Relaxed crystal structures

Cu2MgSiSe3S (Pmn21), relaxed in r2SCAN+rVV10:
{"group": "Pmn2_1", "cell": {"a": 7.843, "b": 6.606, "c": 6.426}, "sites": [["Cu", "4b", 0.2354, 0.1875, 0], ["Mg", "2a", 0, 0.3435, 0.5117], ["Si", "2a", 0, 0.6682, 0.9946], ["S", "2a", 0, 0.358, 0.8945], ["Se", "2a", 0, 0.696, 0.3501], ["Se", "4b", 0.2326, 0.8397, 0.8712]]}

Cu2MgSiTeSe3 (Pmn21), relaxed in r2SCAN+rVV10:
{"group": "Pmn2_1", "cell": {"a": 8.038, "b": 6.977, "c": 6.57}, "sites": [["Cu", "4b", 0.2571, 0.1694, 0], ["Mg", "2a", 0, 0.3472, 0.447], ["Si", "2a", 0, 0.6917, 0.9889], ["Te", "2a", 0, 0.3489, 0.8741], ["Se", "2a", 0, 0.7003, 0.3396], ["Se", "4b", 0.2307, 0.8478, 0.8636]]}

SrAg2SiSe4 (I-42m), relaxed in r2SCAN+rVV10:
{"group": "I-42m", "cell": {"a": 7.096, "c": 7.809}, "sites": [["Sr", "2a", 0, 0, 0], ["Si", "2b", 0, 0, 0.5], ["Ag", "4d", 0, 0.5, 0.25], ["Se", "8i", 0.1887, 0.1887, 0.3385]]}
